Relaxed structures from a DFT study of Au at the Σ9 (221)[1-10] symmetric tilt grain boundary in fcc Cu

They can include metastable forms and reference structures, such as a clean host or a free molecule. Learned potentials proposed many of the starting structures, and made any amorphous part.

A periodic cell (AuCu159), relaxed in r2SCAN with the first 24 atoms held:
160
Lattice="5.0567 7.5851 0 -5.0567 7.5851 0 0 0 24.3459" pbc="T T T"
Cu 0 0.867 0.545
Cu -2.528 8.452 0.545
Cu 0 8.452 0.545
Cu 2.528 8.452 0.545
Cu -1.264 2.915 1.049
Cu 1.264 2.915 1.049
Cu -1.264 10.5 1.049
Cu 1.264 10.5 1.049
Cu -2.529 5.087 1.557
Cu 0 5.087 1.557
Cu 2.529 5.087 1.557
Cu 0 12.672 1.557
Cu -3.793 8.88 22.789
Cu -1.264 8.88 22.789
Cu 1.264 8.88 22.789
Cu 3.793 8.88 22.789
Cu -2.529 6.708 23.297
Cu 0 6.707 23.297
Cu 2.529 6.708 23.297
Cu 0 14.293 23.297
Cu -1.264 4.66 23.801
Cu 1.264 4.66 23.801
Cu -1.264 12.245 23.801
Cu 1.264 12.245 23.801
Cu -3.789 7.142 2.213
Cu -1.26 7.139 2.206
Cu 1.268 7.142 2.214
Cu 3.797 7.142 2.214
Cu 0.008 1.672 2.859
Cu -2.521 9.258 2.852
Cu 0.01 9.258 2.852
Cu 2.537 9.257 2.859
Cu -1.255 3.805 3.383
Cu 1.272 3.808 3.378
Cu -1.255 11.396 3.378
Cu 1.274 11.393 3.378
Cu -2.517 5.899 3.977
Cu 0.011 5.898 3.978
Cu 2.539 5.903 3.983
Cu 0.012 13.489 3.982
Cu -3.777 7.99 4.618
Cu -1.249 7.983 4.595
Cu 1.279 7.99 4.618
Cu 3.808 7.99 4.621
Cu 0.017 2.532 5.19
Cu -2.514 10.119 5.173
Cu 0.02 10.119 5.173
Cu 2.545 10.117 5.19
Cu -1.245 4.642 5.761
Cu 1.278 4.645 5.757
Cu -1.246 12.232 5.759
Cu 1.288 12.231 5.755
Cu -2.509 6.723 6.386
Cu 0.025 6.722 6.386
Cu 2.552 6.728 6.398
Cu 0.021 14.313 6.398
Cu -1.241 8.813 6.911
Cu -3.774 8.834 6.98
Cu 1.292 8.834 6.981
Cu 3.816 8.836 6.984
Cu 0.017 3.385 7.544
Cu -2.532 10.989 7.509
Cu 0.058 10.991 7.506
Cu 2.563 10.97 7.545
Cu -1.235 5.472 8.173
Cu 1.296 5.47 8.176
Cu -1.234 13.054 8.183
Cu 1.293 13.057 8.176
Cu -2.528 7.523 8.786
Cu 0.064 7.519 8.786
Cu -5.034 7.559 8.793
Cu 2.568 7.558 8.793
Cu -1.23 2.119 9.319
Cu 1.236 2.117 9.324
Au -1.228 9.693 9.329
Cu 1.363 9.701 9.325
Cu -2.485 4.253 9.957
Cu 0.029 4.253 9.956
Cu 2.539 4.288 9.989
Cu 0.062 11.875 9.99
Cu -3.751 6.308 10.628
Cu -1.228 6.309 10.623
Cu 1.296 6.307 10.629
Cu 3.829 6.31 10.625
Cu 0.035 0.876 11.151
Cu -2.514 8.453 11.244
Cu 0.076 8.453 11.243
Cu 2.582 8.461 11.151
Cu -1.222 2.931 11.63
Cu 1.29 2.938 11.638
Cu 1.323 10.523 11.639
Cu -1.222 10.556 11.703
Cu -2.498 6.652 12.742
Cu 0.02 6.653 12.741
Cu 2.549 6.697 12.729
Cu 0.031 14.282 12.729
Cu -1.239 4.626 13.266
Cu 1.3 4.644 13.261
Cu 1.278 12.228 13.262
Cu -1.24 12.261 13.289
Cu 0.03 2.468 13.74
Cu 2.56 10.053 13.741
Cu -2.502 10.065 13.753
Cu 0.035 10.065 13.754
Cu -3.76 8.005 14.396
Cu -1.239 8.005 14.391
Cu 1.282 8.005 14.396
Cu 3.818 8.003 14.401
Cu -2.505 5.887 15.059
Cu 0.02 5.888 15.059
Cu 2.545 5.902 15.06
Cu 0.027 13.488 15.06
Cu -1.242 3.747 15.582
Cu 1.285 3.754 15.581
Cu -1.242 11.344 15.588
Cu 1.287 11.339 15.582
Cu 0.023 1.661 16.171
Cu -2.506 9.248 16.173
Cu 0.019 9.248 16.174
Cu 2.547 9.245 16.172
Cu -3.773 7.163 16.81
Cu -1.247 7.163 16.806
Cu 1.278 7.163 16.809
Cu 3.81 7.163 16.811
Cu -2.511 5.033 17.382
Cu 0.015 5.033 17.382
Cu 2.543 5.036 17.382
Cu 0.017 12.621 17.382
Cu -1.249 2.923 17.958
Cu 1.279 2.925 17.959
Cu -1.249 10.511 17.961
Cu 1.279 10.51 17.959
Cu 0.013 0.841 18.583
Cu -2.515 8.427 18.584
Cu 0.012 8.427 18.584
Cu 2.54 8.426 18.583
Cu -3.78 6.32 19.165
Cu -1.253 6.32 19.165
Cu 1.275 6.32 19.165
Cu 3.804 6.32 19.166
Cu -2.518 4.192 19.735
Cu 0.01 4.192 19.735
Cu 2.539 4.192 19.735
Cu 0.01 11.777 19.735
Cu -1.257 2.102 20.364
Cu 1.271 2.103 20.364
Cu -1.257 9.688 20.365
Cu 1.271 9.688 20.364
Cu 0.006 0.012 20.967
Cu -2.522 7.597 20.967
Cu 0.006 7.597 20.967
Cu 2.535 7.597 20.967
Cu -1.259 5.463 21.491
Cu 1.269 5.463 21.491
Cu -1.259 13.048 21.491
Cu 1.269 13.048 21.491
Cu 0.002 3.346 22.134
Cu -2.526 10.931 22.135
Cu 0.002 10.931 22.134
Cu 2.531 10.931 22.134

A slab (AuCu159), relaxed in r2SCAN with the first 24 atoms held:
160
Lattice="5.0567 7.5851 0 -5.0567 7.5851 0 0 0 36.21" pbc="T T F"
Cu -3.795 8.882 16.549
Cu -1.267 8.882 16.549
Cu 1.262 8.882 16.549
Cu 3.79 8.882 16.549
Cu -2.531 6.708 17.066
Cu -0.002 6.707 17.066
Cu 2.526 6.708 17.066
Cu -0.002 14.293 17.066
Cu -1.267 4.665 17.564
Cu 1.262 4.665 17.564
Cu -1.267 12.25 17.564
Cu 1.262 12.25 17.564
Cu -0.002 0.872 18.65
Cu -2.531 8.457 18.65
Cu -0.002 8.457 18.65
Cu 2.526 8.457 18.65
Cu -1.267 2.915 19.148
Cu 1.262 2.915 19.148
Cu -1.267 10.5 19.148
Cu 1.262 10.5 19.148
Cu -2.531 5.089 19.665
Cu -0.002 5.089 19.665
Cu 2.526 5.089 19.665
Cu -0.002 12.674 19.665
Cu -2.523 6.701 6.482
Cu 0.005 6.701 6.482
Cu 2.534 6.701 6.482
Cu 0.005 14.286 6.482
Cu -1.259 4.629 6.992
Cu 1.269 4.629 6.992
Cu -1.259 12.214 6.992
Cu 1.269 12.214 6.992
Cu 0.005 2.544 7.545
Cu -2.523 10.129 7.545
Cu 0.005 10.129 7.545
Cu 2.534 10.129 7.545
Cu -3.787 8.055 8.108
Cu -1.259 8.055 8.108
Cu 1.269 8.055 8.108
Cu 3.798 8.055 8.108
Cu -2.523 5.918 8.775
Cu 0.005 5.918 8.775
Cu 2.534 5.918 8.775
Cu 0.005 13.503 8.775
Cu -1.259 3.784 9.339
Cu 1.269 3.784 9.339
Cu -1.259 11.369 9.339
Cu 1.269 11.369 9.339
Cu 0.005 1.676 9.928
Cu -2.523 9.261 9.928
Cu 0.005 9.261 9.928
Cu 2.533 9.261 9.928
Cu -3.789 7.174 10.537
Cu -1.26 7.174 10.537
Cu 1.268 7.174 10.537
Cu 3.797 7.174 10.537
Cu -2.526 5.055 11.122
Cu 0.003 5.055 11.122
Cu 2.531 5.055 11.122
Cu 0.003 12.64 11.122
Cu -1.262 2.94 11.711
Cu 1.266 2.94 11.711
Cu -1.262 10.525 11.711
Cu 1.266 10.525 11.711
Cu 0.002 0.848 12.33
Cu -2.526 8.433 12.33
Cu 0.002 8.433 12.33
Cu 2.53 8.433 12.33
Cu -3.79 6.33 12.911
Cu -1.262 6.33 12.911
Cu 1.266 6.33 12.911
Cu 3.795 6.33 12.911
Cu -2.527 4.203 13.486
Cu 0.001 4.203 13.486
Cu 2.53 4.203 13.487
Cu 0.001 11.788 13.487
Cu -1.263 2.109 14.117
Cu 1.265 2.109 14.117
Cu -1.263 9.694 14.118
Cu 1.265 9.694 14.117
Cu 0 0.017 14.721
Cu -2.528 7.603 14.721
Cu 0 7.602 14.722
Cu 2.528 7.602 14.721
Cu -1.265 5.471 15.246
Cu 1.264 5.471 15.246
Cu -1.264 13.056 15.247
Cu 1.264 13.056 15.246
Cu 0 3.353 15.889
Cu -2.529 10.938 15.889
Cu 0 10.938 15.89
Cu 2.528 10.938 15.889
Cu -3.794 7.145 20.323
Cu -1.265 7.145 20.324
Cu 1.263 7.145 20.323
Cu 3.791 7.145 20.324
Cu -0.002 1.678 20.966
Cu -2.53 9.263 20.968
Cu -0.002 9.263 20.968
Cu 2.527 9.263 20.966
Cu -1.266 3.81 21.491
Cu 1.262 3.809 21.493
Cu -1.266 11.394 21.493
Cu 1.262 11.394 21.493
Cu -2.531 5.901 22.097
Cu -0.001 5.901 22.096
Cu 2.527 5.9 22.096
Cu -0.002 13.485 22.096
Cu -3.795 7.995 22.726
Cu -1.266 7.995 22.728
Cu 1.263 7.995 22.725
Cu 3.791 7.995 22.726
Cu -0.002 2.537 23.301
Cu -2.529 10.121 23.305
Cu -0.001 10.121 23.305
Cu 2.528 10.122 23.301
Cu -1.266 4.641 23.88
Cu 1.263 4.639 23.883
Cu -1.266 12.222 23.884
Cu 1.262 12.224 23.883
Cu -2.531 6.734 24.504
Cu -0.001 6.734 24.504
Cu 2.527 6.732 24.499
Cu -0.003 14.317 24.499
Cu -3.796 8.846 25.091
Cu -1.266 8.847 25.095
Cu 1.264 8.846 25.091
Cu 3.791 8.846 25.09
Cu -0.002 3.382 25.673
Cu -2.53 10.963 25.683
Cu 0 10.963 25.683
Cu 2.529 10.967 25.673
Cu -1.264 5.471 26.28
Cu 1.263 5.47 26.281
Cu -1.264 13.05 26.283
Cu 1.265 13.055 26.281
Cu -2.529 7.581 26.881
Cu 0 7.581 26.881
Cu 2.529 7.573 26.871
Cu -0.002 15.158 26.871
Cu -1.265 2.122 27.433
Cu 1.256 2.122 27.442
Cu -1.264 9.706 27.444
Cu 1.271 9.707 27.442
Cu -2.524 4.261 28.096
Cu -0.006 4.261 28.096
Cu 2.508 4.271 28.091
Cu 0.019 11.856 28.091
Cu -3.791 6.336 28.667
Cu -1.265 6.333 28.666
Cu 1.261 6.335 28.667
Cu 3.792 6.334 28.665
Cu -0.007 0.83 29.219
Cu -2.549 8.4 29.236
Cu 0.019 8.399 29.236
Cu 2.534 8.415 29.218
Cu -1.265 2.905 29.726
Cu 1.21 2.915 29.754
Cu 1.316 10.5 29.754
Au -1.265 10.549 29.947

A slab (AuCu159), relaxed in r2SCAN with the first 24 atoms held:
160
Lattice="5.0567 7.5851 0 -5.0567 7.5851 0 0 0 36.21" pbc="T T F"
Cu -3.795 8.882 16.549
Cu -1.267 8.882 16.549
Cu 1.262 8.882 16.549
Cu 3.79 8.882 16.549
Cu -2.531 6.708 17.066
Cu -0.002 6.707 17.066
Cu 2.526 6.708 17.066
Cu -0.002 14.293 17.066
Cu -1.267 4.665 17.564
Cu 1.262 4.665 17.564
Cu -1.267 12.25 17.564
Cu 1.262 12.25 17.564
Cu -0.002 0.872 18.65
Cu -2.531 8.457 18.65
Cu -0.002 8.457 18.65
Cu 2.526 8.457 18.65
Cu -1.267 2.915 19.148
Cu 1.262 2.915 19.148
Cu -1.267 10.5 19.148
Cu 1.262 10.5 19.148
Cu -2.531 5.089 19.665
Cu -0.002 5.089 19.665
Cu 2.526 5.089 19.665
Cu -0.002 12.674 19.665
Cu -2.524 6.701 6.481
Cu 0.004 6.701 6.481
Cu 2.532 6.701 6.481
Cu 0.004 14.286 6.482
Cu -1.26 4.629 6.992
Cu 1.268 4.629 6.992
Cu -1.26 12.214 6.992
Cu 1.268 12.214 6.992
Cu 0.004 2.543 7.545
Cu -2.524 10.129 7.545
Cu 0.004 10.129 7.545
Cu 2.532 10.128 7.545
Cu -3.788 8.055 8.108
Cu -1.26 8.055 8.108
Cu 1.268 8.055 8.108
Cu 3.797 8.055 8.108
Cu -2.524 5.918 8.775
Cu 0.004 5.918 8.775
Cu 2.533 5.918 8.775
Cu 0.004 13.503 8.775
Cu -1.261 3.783 9.339
Cu 1.268 3.784 9.339
Cu -1.26 11.369 9.339
Cu 1.268 11.368 9.339
Cu 0.004 1.675 9.928
Cu -2.524 9.261 9.928
Cu 0.004 9.261 9.928
Cu 2.533 9.261 9.928
Cu -3.789 7.174 10.537
Cu -1.261 7.174 10.537
Cu 1.267 7.174 10.537
Cu 3.796 7.174 10.537
Cu -2.526 5.054 11.122
Cu 0.002 5.054 11.122
Cu 2.53 5.054 11.122
Cu 0.002 12.639 11.122
Cu -1.263 2.94 11.711
Cu 1.266 2.94 11.711
Cu -1.263 10.525 11.711
Cu 1.266 10.525 11.711
Cu 0.001 0.848 12.331
Cu -2.527 8.433 12.33
Cu 0.001 8.433 12.33
Cu 2.53 8.433 12.33
Cu -3.791 6.329 12.912
Cu -1.263 6.329 12.912
Cu 1.266 6.33 12.912
Cu 3.794 6.329 12.912
Cu -2.528 4.203 13.486
Cu 0.001 4.203 13.486
Cu 2.529 4.203 13.486
Cu 0.001 11.788 13.487
Cu -1.264 2.108 14.117
Cu 1.265 2.108 14.117
Cu -1.264 9.693 14.117
Cu 1.265 9.694 14.117
Cu 0 0.017 14.722
Cu -2.529 7.602 14.722
Cu 0 7.602 14.722
Cu 2.528 7.602 14.721
Cu -1.265 5.47 15.247
Cu 1.264 5.47 15.247
Cu -1.265 13.056 15.247
Cu 1.264 13.056 15.247
Cu 0 3.353 15.89
Cu -2.529 10.938 15.889
Cu -0.001 10.938 15.89
Cu 2.528 10.938 15.889
Cu -3.793 7.145 20.325
Cu -1.265 7.145 20.325
Cu 1.263 7.145 20.323
Cu 3.792 7.145 20.323
Cu -0.001 1.678 20.967
Cu -2.53 9.263 20.968
Cu -0.002 9.263 20.967
Cu 2.527 9.263 20.966
Cu -1.266 3.809 21.492
Cu 1.263 3.808 21.493
Cu -1.266 11.394 21.493
Cu 1.263 11.395 21.493
Cu -2.529 5.902 22.097
Cu -0.001 5.901 22.096
Cu 2.528 5.9 22.095
Cu -0.001 13.486 22.096
Cu -3.793 7.996 22.73
Cu -1.265 7.996 22.73
Cu 1.263 7.996 22.724
Cu 3.792 7.995 22.725
Cu 0.001 2.535 23.303
Cu -2.529 10.12 23.307
Cu -0.001 10.12 23.303
Cu 2.528 10.121 23.3
Cu -1.265 4.641 23.882
Cu 1.264 4.639 23.882
Cu -1.266 12.224 23.882
Cu 1.263 12.226 23.883
Cu -2.529 6.735 24.505
Cu 0 6.734 24.5
Cu 2.528 6.734 24.498
Cu -0.001 14.32 24.5
Cu -3.792 8.844 25.104
Cu -1.265 8.844 25.103
Cu 1.264 8.844 25.091
Cu 3.792 8.845 25.091
Cu 0.001 3.379 25.672
Cu -2.528 10.964 25.682
Cu -0.001 10.964 25.672
Cu 2.529 10.965 25.671
Cu -1.261 5.473 26.28
Cu 1.267 5.472 26.278
Cu -1.265 13.057 26.278
Cu 1.263 13.058 26.281
Cu -2.528 7.567 26.886
Cu 0.003 7.574 26.883
Cu 2.529 7.575 26.876
Cu -0.002 15.159 26.884
Cu -1.263 2.122 27.436
Cu 1.258 2.132 27.45
Cu -1.257 9.716 27.449
Cu 1.264 9.707 27.435
Cu -2.528 4.258 28.076
Cu 0.002 4.261 28.083
Cu 2.529 4.266 28.095
Cu -0.002 11.845 28.083
Cu -3.82 6.291 28.684
Cu -1.236 6.291 28.684
Cu 1.273 6.329 28.672
Cu 3.784 6.329 28.672
Cu -0.051 0.845 29.244
Cu 0.051 8.431 29.243
Cu 2.528 8.431 29.222
Au -2.528 8.381 29.469
Cu -1.277 2.938 29.726
Cu 1.278 10.524 29.726
Cu 1.226 2.993 29.756
Cu -1.225 10.578 29.756

A slab (AuCu159), relaxed in r2SCAN with the first 24 atoms held:
160
Lattice="5.0567 7.5851 0 -5.0567 7.5851 0 0 0 36.21" pbc="T T F"
Cu -3.795 8.882 16.549
Cu -1.267 8.882 16.549
Cu 1.262 8.882 16.549
Cu 3.79 8.882 16.549
Cu -2.531 6.708 17.066
Cu -0.002 6.707 17.066
Cu 2.526 6.708 17.066
Cu -0.002 14.293 17.066
Cu -1.267 4.665 17.564
Cu 1.262 4.665 17.564
Cu -1.267 12.25 17.564
Cu 1.262 12.25 17.564
Cu -0.002 0.872 18.65
Cu -2.531 8.457 18.65
Cu -0.002 8.457 18.65
Cu 2.526 8.457 18.65
Cu -1.267 2.915 19.148
Cu 1.262 2.915 19.148
Cu -1.267 10.5 19.148
Cu 1.262 10.5 19.148
Cu -2.531 5.089 19.665
Cu -0.002 5.089 19.665
Cu 2.526 5.089 19.665
Cu -0.002 12.674 19.665
Cu -2.524 6.701 6.482
Cu 0.004 6.701 6.482
Cu 2.532 6.701 6.482
Cu 0.004 14.286 6.482
Cu -1.26 4.629 6.992
Cu 1.268 4.629 6.992
Cu -1.26 12.214 6.993
Cu 1.268 12.214 6.992
Cu 0.004 2.543 7.545
Cu -2.525 10.129 7.545
Cu 0.004 10.129 7.545
Cu 2.532 10.129 7.545
Cu -3.789 8.055 8.108
Cu -1.26 8.055 8.108
Cu 1.268 8.055 8.108
Cu 3.796 8.055 8.108
Cu -2.524 5.918 8.775
Cu 0.004 5.918 8.775
Cu 2.532 5.918 8.775
Cu 0.004 13.503 8.775
Cu -1.261 3.784 9.339
Cu 1.268 3.784 9.339
Cu -1.261 11.369 9.339
Cu 1.268 11.369 9.339
Cu 0.004 1.675 9.928
Cu -2.524 9.261 9.928
Cu 0.004 9.261 9.928
Cu 2.532 9.261 9.928
Cu -3.79 7.174 10.537
Cu -1.261 7.174 10.537
Cu 1.267 7.174 10.537
Cu 3.795 7.174 10.537
Cu -2.527 5.054 11.122
Cu 0.002 5.055 11.122
Cu 2.53 5.054 11.122
Cu 0.002 12.64 11.122
Cu -1.263 2.94 11.712
Cu 1.266 2.94 11.711
Cu -1.263 10.525 11.712
Cu 1.266 10.525 11.712
Cu 0.001 0.848 12.331
Cu -2.527 8.433 12.33
Cu 0.001 8.433 12.33
Cu 2.53 8.433 12.331
Cu -3.791 6.329 12.912
Cu -1.263 6.33 12.912
Cu 1.266 6.33 12.912
Cu 3.794 6.329 12.912
Cu -2.528 4.203 13.486
Cu 0.001 4.203 13.486
Cu 2.529 4.203 13.487
Cu 0.001 11.788 13.487
Cu -1.264 2.108 14.117
Cu 1.265 2.108 14.117
Cu -1.264 9.694 14.117
Cu 1.265 9.694 14.117
Cu 0 0.017 14.722
Cu -2.529 7.602 14.722
Cu 0 7.602 14.722
Cu 2.528 7.602 14.722
Cu -1.265 5.471 15.247
Cu 1.264 5.471 15.247
Cu -1.265 13.056 15.247
Cu 1.264 13.056 15.247
Cu -0.001 3.353 15.889
Cu -2.529 10.938 15.889
Cu -0.001 10.938 15.89
Cu 2.528 10.938 15.889
Cu -3.794 7.145 20.324
Cu -1.265 7.145 20.322
Cu 1.264 7.145 20.324
Cu 3.792 7.145 20.325
Cu -0.002 1.678 20.968
Cu -2.53 9.263 20.966
Cu -0.001 9.263 20.966
Cu 2.527 9.263 20.968
Cu -1.266 3.809 21.493
Cu 1.263 3.809 21.492
Cu -1.266 11.395 21.493
Cu 1.263 11.394 21.492
Cu -2.529 5.901 22.094
Cu -0.001 5.901 22.094
Cu 2.528 5.902 22.097
Cu -0.001 13.487 22.097
Cu -3.794 7.995 22.727
Cu -1.265 7.995 22.722
Cu 1.264 7.995 22.727
Cu 3.792 7.995 22.731
Cu -0.001 2.535 23.305
Cu -2.529 10.12 23.301
Cu 0.001 10.12 23.301
Cu 2.529 10.121 23.305
Cu -1.265 4.64 23.883
Cu 1.262 4.641 23.881
Cu -1.265 12.224 23.881
Cu 1.265 12.226 23.88
Cu -2.528 6.734 24.498
Cu -0.001 6.734 24.498
Cu 2.528 6.733 24.507
Cu 0 14.318 24.507
Cu -3.795 8.845 25.094
Cu -1.264 8.845 25.087
Cu 1.267 8.845 25.094
Cu 3.792 8.845 25.103
Cu -0.001 3.382 25.677
Cu -2.531 10.964 25.669
Cu 0.005 10.964 25.669
Cu 2.531 10.968 25.677
Cu -1.262 5.475 26.281
Cu 1.26 5.474 26.281
Cu -1.263 13.05 26.275
Cu 1.271 13.059 26.281
Cu -5.052 7.578 26.888
Cu -2.528 7.581 26.875
Cu 0.002 7.581 26.875
Cu 2.526 7.578 26.889
Cu -1.262 2.127 27.45
Cu 1.259 2.121 27.442
Cu -1.262 9.709 27.43
Cu 1.274 9.706 27.442
Cu 2.498 4.225 28.069
Cu -2.517 4.265 28.098
Cu -0.008 4.265 28.098
Cu 0.034 11.81 28.069
Cu -3.738 6.341 28.689
Cu -1.262 6.349 28.67
Cu 1.214 6.341 28.689
Au 3.794 6.273 28.93
Cu -2.515 8.451 29.226
Cu -0.01 8.451 29.226
Cu 0.03 0.887 29.264
Cu 2.502 8.473 29.264
Cu -1.262 2.942 29.744
Cu 1.267 2.939 29.744
Cu -1.263 10.537 29.729
Cu 1.265 10.524 29.744

A slab (AuCu160), relaxed in r2SCAN with the first 24 atoms held:
161
Lattice="5.0567 7.5851 0 -5.0567 7.5851 0 0 0 36.21" pbc="T T F"
Cu -3.795 8.882 16.549
Cu -1.267 8.882 16.549
Cu 1.262 8.882 16.549
Cu 3.79 8.882 16.549
Cu -2.531 6.708 17.066
Cu -0.002 6.707 17.066
Cu 2.526 6.708 17.066
Cu -0.002 14.293 17.066
Cu -1.267 4.665 17.564
Cu 1.262 4.665 17.564
Cu -1.267 12.25 17.564
Cu 1.262 12.25 17.564
Cu -0.002 0.872 18.65
Cu -2.531 8.457 18.65
Cu -0.002 8.457 18.65
Cu 2.526 8.457 18.65
Cu -1.267 2.915 19.148
Cu 1.262 2.915 19.148
Cu -1.267 10.5 19.148
Cu 1.262 10.5 19.148
Cu -2.531 5.089 19.665
Cu -0.002 5.089 19.665
Cu 2.526 5.089 19.665
Cu -0.002 12.674 19.665
Au -3.796 8.845 5.745
Cu -2.516 6.705 6.43
Cu -0.011 14.288 6.429
Cu 0.006 6.699 6.476
Cu 2.525 6.699 6.476
Cu -1.278 4.645 6.984
Cu 1.265 4.617 6.958
Cu -1.249 12.229 6.984
Cu 1.265 12.219 6.993
Cu -0.031 2.572 7.543
Cu -2.496 10.155 7.54
Cu 0.01 10.131 7.551
Cu 2.521 10.132 7.551
Cu -1.245 8.043 8.123
Cu 3.777 8.043 8.123
Cu 1.266 8.052 8.106
Cu -3.791 8.023 8.178
Cu -2.521 5.911 8.767
Cu 0.006 5.907 8.766
Cu 2.526 5.908 8.766
Cu -0.004 13.496 8.767
Cu -1.26 3.781 9.339
Cu 1.266 3.784 9.341
Cu -1.266 11.366 9.338
Cu 1.266 11.373 9.345
Cu -0.001 1.681 9.934
Cu -2.524 9.265 9.934
Cu 0.004 9.261 9.931
Cu 2.529 9.261 9.93
Cu -3.792 7.168 10.535
Cu -1.261 7.168 10.538
Cu 1.265 7.169 10.534
Cu 3.792 7.168 10.537
Cu -2.526 5.051 11.123
Cu -0.001 5.056 11.122
Cu 2.53 5.055 11.121
Cu -0.002 12.636 11.123
Cu -1.265 2.939 11.716
Cu 1.264 2.943 11.717
Cu -1.264 10.524 11.716
Cu 1.264 10.525 11.714
Cu 0 0.846 12.33
Cu -2.529 8.431 12.33
Cu 0 8.43 12.328
Cu 2.528 8.43 12.328
Cu -3.792 6.328 12.907
Cu -1.263 6.329 12.915
Cu 1.265 6.328 12.913
Cu 3.792 6.328 12.915
Cu -2.529 4.202 13.488
Cu -0.001 4.204 13.487
Cu 2.529 4.204 13.486
Cu 0 11.788 13.488
Cu -1.265 2.107 14.118
Cu 1.264 2.109 14.117
Cu -1.264 9.692 14.118
Cu 1.264 9.693 14.117
Cu 0 0.017 14.72
Cu -2.531 7.602 14.72
Cu -0.001 7.602 14.721
Cu 2.527 7.602 14.721
Cu -1.265 5.47 15.249
Cu 1.263 5.47 15.248
Cu -1.266 13.056 15.248
Cu 1.263 13.056 15.246
Cu -0.001 3.352 15.89
Cu -2.529 10.938 15.889
Cu -0.001 10.937 15.89
Cu 2.527 10.937 15.89
Cu -3.794 7.145 20.325
Cu -1.265 7.145 20.323
Cu 1.263 7.145 20.324
Cu 3.792 7.145 20.323
Cu -0.001 1.678 20.968
Cu -2.53 9.263 20.968
Cu -0.001 9.263 20.967
Cu 2.527 9.263 20.967
Cu -1.265 3.81 21.492
Cu 1.263 3.81 21.492
Cu -1.265 11.395 21.493
Cu 1.263 11.395 21.492
Cu -2.529 5.901 22.097
Cu -0.001 5.902 22.097
Cu 2.528 5.902 22.097
Cu -0.001 13.486 22.097
Cu -3.793 7.996 22.728
Cu -1.264 7.996 22.727
Cu 1.264 7.996 22.727
Cu 3.792 7.996 22.727
Cu 0 2.538 23.302
Cu -2.528 10.123 23.302
Cu 0.001 10.123 23.302
Cu 2.528 10.123 23.302
Cu -1.265 4.641 23.884
Cu 1.264 4.641 23.883
Cu -1.265 12.226 23.884
Cu 1.264 12.226 23.883
Cu -2.529 6.733 24.503
Cu 0 6.734 24.503
Cu 2.528 6.733 24.503
Cu 0 14.319 24.503
Cu -3.793 8.848 25.092
Cu -1.264 8.848 25.092
Cu 1.264 8.848 25.093
Cu 3.792 8.848 25.092
Cu 0.001 3.383 25.677
Cu -2.528 10.968 25.677
Cu 0.001 10.967 25.677
Cu 2.529 10.967 25.677
Cu -1.263 5.469 26.286
Cu 1.266 5.469 26.286
Cu -1.262 13.054 26.286
Cu 1.266 13.054 26.286
Cu -2.527 7.577 26.875
Cu 0.001 7.577 26.875
Cu 2.53 7.577 26.875
Cu 0.001 15.162 26.875
Cu -1.262 2.126 27.438
Cu 1.266 2.127 27.438
Cu -1.262 9.711 27.438
Cu 1.266 9.711 27.439
Cu -2.527 4.264 28.106
Cu 0.002 4.264 28.106
Cu 2.53 4.264 28.106
Cu 0.002 11.849 28.106
Cu -3.791 6.337 28.67
Cu -1.263 6.337 28.669
Cu 1.266 6.337 28.67
Cu 3.794 6.337 28.671
Cu 0.002 0.837 29.223
Cu -2.527 8.423 29.222
Cu 0.001 8.422 29.222
Cu 2.53 8.422 29.223
Cu -1.263 2.91 29.732
Cu 1.266 2.91 29.732
Cu -1.263 10.495 29.732
Cu 1.266 10.495 29.732
